Relaxed surfaces of CuZn2InS4 (I-42m)

Miller indices refer to the conventional cell with roughly a = 5.5 Å, c = 11.0 Å. A slab's termination, or an adsorbate's site, needn't be the most stable one. Unless it was free, the lattice is the bulk crystal's, which may come from another functional.

A (110) slab (3 Cu, 3 In, 12 S and 6 Zn atoms), relaxed in r2SCAN with the first 8 atoms held:
24
Lattice="6.6992 0 0 -2.2599 6.3066 0 0 0 24.087" pbc="T T F"
Cu 0 0 11.026
S -0.104 2.301 11.026
In 2.22 3.153 11.026
S 2.238 5.628 11.026
S -1.107 5.495 12.848
Zn 3.35 0 12.954
Zn -1.13 3.153 12.954
S 3.372 2.342 13.061
S -0.022 2.532 7.074
S 2.048 5.473 7.074
In 6.392 0.216 7.61
Cu 1.932 3.356 7.711
S 3.409 2.316 9.012
Zn -1.087 3.148 9.037
Zn 1.109 6.268 9.037
S -1.079 5.475 9.229
In 6.673 0.018 14.892
S 0.07 2.486 14.862
S 2.122 5.402 14.862
Cu 2.355 3.058 15.055
Zn 3.097 0.27 16.355
Zn 5.23 3.301 16.355
S -1.13 5.511 16.915
S 3.32 2.379 17.012

A (102) slab (6 Cu, 6 In, 24 S and 12 Zn atoms), relaxed in r2SCAN:
48
Lattice="5.4535 0 0 0 15.4597 0 0 0 24.165" pbc="T T F"
S 4.054 1.783 6.993
S 4.201 9.648 7.067
S 4.05 13.503 7.113
S 4.033 5.867 7.198
Cu 5.056 11.617 7.707
Zn 5.155 15.342 7.667
In 5.104 3.763 7.773
Zn 5.19 7.769 7.775
Cu 2.939 1.955 9
Zn 2.816 13.531 9.018
S 1.514 0.081 9.077
In 2.825 9.801 9.086
Zn 2.763 5.843 9.172
S 1.306 11.733 9.177
S 1.545 3.829 9.309
S 1.418 7.712 9.284
S 4.129 2.033 11.022
S 4.248 5.828 11.02
Cu 0.048 7.78 11.149
Zn 0.031 11.626 11.146
S 4.045 13.494 11.099
In 0.106 15.436 11.117
Zn 0.108 3.887 11.217
S 4.194 9.668 11.179
Zn 2.835 1.988 12.948
In 2.833 5.899 13.048
Zn 2.758 9.709 13.019
S 1.467 11.667 12.986
Cu 2.775 13.555 13.016
S 1.521 0.047 13.145
S 1.403 3.842 13.143
S 1.318 7.842 13.066
S 4.271 2.047 14.856
S 4.144 13.624 14.881
Zn 0.036 0.033 14.993
S 4.033 9.602 14.988
S 4.241 5.795 15.088
Zn 0.089 7.804 15.147
In 0.098 11.534 15.079
Cu 0.212 3.921 15.165
In 2.378 2.113 16.392
Zn 2.464 13.566 16.39
Zn 2.428 5.994 16.498
Cu 2.329 9.718 16.458
S 1.306 0.008 16.967
S 1.324 7.833 17.052
S 1.474 11.688 17.098
S 1.327 4.093 17.172

A (101) slab (6 Cu, 6 In, 24 S and 12 Zn atoms), relaxed in r2SCAN with the first 22 atoms held:
48
Lattice="6.6992 0 0 -2.2599 9.9626 0 0 0 28.9864" pbc="T T F"
S -0.019 1.419 11.527
S 2.201 6.4 11.527
Cu 4.48 0.989 12.052
Cu 0 5.97 12.052
S 3.327 2.913 12.577
S -1.152 7.894 12.577
Zn 1.13 2.482 13.273
Zn 3.35 7.463 13.273
S 0.104 4.514 13.833
S 2.324 9.495 13.833
In 4.48 3.974 14.493
In 0 8.956 14.493
S 1.107 1.082 15.153
S 3.327 6.063 15.153
Zn 5.609 0.486 15.714
Zn 1.13 5.467 15.714
S 4.461 2.408 16.409
S -0.019 7.389 16.409
Cu 2.26 1.978 16.934
Cu 4.48 6.96 16.934
S 1.107 3.902 17.459
S 3.327 8.883 17.459
S 1.093 6.914 7.534
S 5.5 2.083 7.585
Cu 6.319 0.19 8.028
Zn -0.699 6.543 8.72
Zn 3.653 1.716 8.865
S 2.368 3.571 8.886
S 4.573 8.362 9.036
In 0.093 2.945 9.537
In 2.164 7.814 9.472
S 5.548 4.984 10.302
S 1.083 9.952 10.298
Zn 3.292 4.474 10.818
Zn -1.138 9.478 10.874
Zn 1.15 8.457 18.105
Zn 5.643 3.43 18.173
S 2.318 0.465 18.694
S 4.481 5.446 18.685
In 6.665 0.059 19.434
In 2.176 4.787 19.524
S 0.986 6.974 19.955
S 5.595 2.142 20.098
Zn 3.348 1.868 20.195
Zn -1.307 6.823 20.208
Cu 2.633 7.826 20.983
S 2.224 3.336 21.401
S 4.578 8.51 21.444

A (001) slab (3 Cu, 3 In, 12 S and 6 Zn atoms), relaxed in r2SCAN:
24
Lattice="5.4535 0 0 0 5.4535 0 0 0 30.7743" pbc="T T F"
Zn 0 2.727 8.243
S 3.917 1.265 8.434
S 1.536 4.188 8.434
Cu 2.727 2.727 9.818
In 0 0 9.936
S 1.448 1.461 11.316
S 4.006 3.993 11.316
Zn 2.727 0 12.639
Zn 0 2.727 12.655
S 4.164 1.284 13.978
S 1.289 4.169 13.978
Cu 0 0 15.387
In 2.727 2.727 15.387
S 1.289 1.284 16.796
S 4.164 4.169 16.796
Zn 2.727 0 18.135
Zn 0 2.727 18.119
S 4.006 1.461 19.458
S 1.448 3.993 19.458
In 0 0 20.838
Cu 2.727 2.727 20.956
S 1.536 1.265 22.34
S 3.917 4.188 22.34
Zn 0 2.727 22.531

A (102) slab with H added as an adsorbate (4 Cu, 1 H, 4 In, 16 S and 8 Zn atoms, net moment 1 μB), relaxed in RPBE with the first 16 atoms held:
33
Lattice="5.5782 0 0 0 15.8025 0 0 0 20.4182" pbc="T T F"
S 4.18 1.819 5.739
S 4.338 9.852 5.83
S 4.207 5.999 5.915
S 4.179 13.785 5.863
Zn 5.3 15.66 6.434
In 5.273 3.831 6.483
Zn 5.377 7.953 6.537
Cu 5.225 11.874 6.455
Cu 2.981 1.956 7.741
Zn 2.897 13.802 7.795
S 1.549 0.053 7.881
Zn 2.861 5.979 7.869
In 2.95 10.027 7.887
S 1.361 11.954 7.989
S 1.595 3.926 8.076
S 1.486 7.881 8.118
S 4.266 2.07 9.815
S 4.316 5.943 9.863
S 4.156 13.773 9.917
Zn 0.136 4.026 10.049
Cu 0.011 7.879 9.994
S 4.354 9.897 10.033
In 0.127 15.753 10.023
Zn 0.123 11.962 10.104
Zn 2.551 1.945 11.386
Zn 2.553 10.214 11.438
Cu 2.458 13.833 11.452
S 1.565 8.028 11.782
S 1.357 3.822 12.046
S 1.533 0.015 12.071
S 1.351 11.965 12.093
In 3.106 5.732 12.204
H 0.88 8.206 12.939

A (102) slab with H added as an adsorbate (4 Cu, 1 H, 4 In, 16 S and 8 Zn atoms, net moment 1 μB), relaxed in RPBE with the first 16 atoms held:
33
Lattice="5.5782 0 0 0 15.8025 0 0 0 20.4182" pbc="T T F"
S 4.18 1.819 5.739
S 4.338 9.852 5.83
S 4.207 5.999 5.915
S 4.179 13.785 5.863
Zn 5.3 15.66 6.434
In 5.273 3.831 6.483
Zn 5.377 7.953 6.537
Cu 5.225 11.874 6.455
Cu 2.981 1.956 7.741
Zn 2.897 13.802 7.795
S 1.549 0.053 7.881
Zn 2.861 5.979 7.869
In 2.95 10.027 7.887
S 1.361 11.954 7.989
S 1.595 3.926 8.076
S 1.486 7.881 8.118
S 4.251 2.084 9.819
S 4.317 5.978 9.837
S 4.194 13.794 9.917
In 0.144 0.021 10.024
S 4.349 9.846 10.048
Zn 0.004 11.89 9.952
Zn 0.118 4.079 10.076
Cu 0.175 7.818 10.135
Zn 2.552 2.043 11.413
Cu 2.549 14.044 11.435
Zn 2.526 9.687 11.46
S 1.641 11.924 11.785
S 1.356 3.887 12.043
S 1.513 0.085 12.112
In 2.956 5.973 12.128
S 1.287 7.982 12.162
H 0.797 11.804 12.84

A (102) slab with H added as an adsorbate (4 Cu, 1 H, 4 In, 16 S and 8 Zn atoms, net moment 1 μB), relaxed in RPBE with the first 16 atoms held:
33
Lattice="5.5782 0 0 0 15.8025 0 0 0 20.4182" pbc="T T F"
S 4.18 1.819 5.739
S 4.338 9.852 5.83
S 4.207 5.999 5.915
S 4.179 13.785 5.863
Zn 5.3 15.66 6.434
In 5.273 3.831 6.483
Zn 5.377 7.953 6.537
Cu 5.225 11.874 6.455
Cu 2.981 1.956 7.741
Zn 2.897 13.802 7.795
S 1.549 0.053 7.881
Zn 2.861 5.979 7.869
In 2.95 10.027 7.887
S 1.361 11.954 7.989
S 1.595 3.926 8.076
S 1.486 7.881 8.118
S 4.291 2.101 9.795
S 4.288 5.979 9.84
S 4.179 13.775 9.921
S 4.337 9.851 10.029
In 0.129 15.799 10.025
Zn 0.129 4.1 10.077
Cu 0.104 7.858 10.126
Zn 0.087 11.868 10.122
Zn 2.582 2.082 11.375
Zn 2.478 9.867 11.493
Cu 2.472 13.841 11.459
S 1.628 0.067 12.011
S 1.413 3.94 12.005
S 1.509 11.893 11.952
In 2.943 6.015 12.078
S 1.367 7.97 12.053
H 4.051 5.891 13.405

A (102) slab (4 Cu, 4 In, 16 S and 8 Zn atoms), relaxed in RPBE with the first 16 atoms held:
32
Lattice="5.5782 0 0 0 15.8025 0 0 0 20.4182" pbc="T T F"
S 4.18 1.819 5.739
S 4.338 9.852 5.83
S 4.207 5.999 5.915
S 4.179 13.785 5.863
Zn 5.3 15.66 6.434
In 5.273 3.831 6.483
Zn 5.377 7.953 6.537
Cu 5.225 11.874 6.455
Cu 2.981 1.956 7.741
Zn 2.897 13.802 7.795
S 1.549 0.053 7.881
Zn 2.861 5.979 7.869
In 2.95 10.027 7.887
S 1.361 11.954 7.989
S 1.595 3.926 8.076
S 1.486 7.881 8.118
S 4.276 2.034 9.804
S 4.383 5.989 9.845
S 4.147 13.765 9.93
Zn 0.072 3.935 10.05
S 4.335 9.866 10.038
In 0.163 15.687 10.034
Zn 0.106 11.917 10.123
Cu 0.187 7.959 10.168
Zn 2.586 1.96 11.382
In 2.486 6.082 11.44
Zn 2.506 10.061 11.484
Cu 2.438 13.841 11.468
S 1.418 3.916 12.005
S 1.551 0.06 12.092
S 1.383 11.934 12.057
S 1.391 8.096 12.171
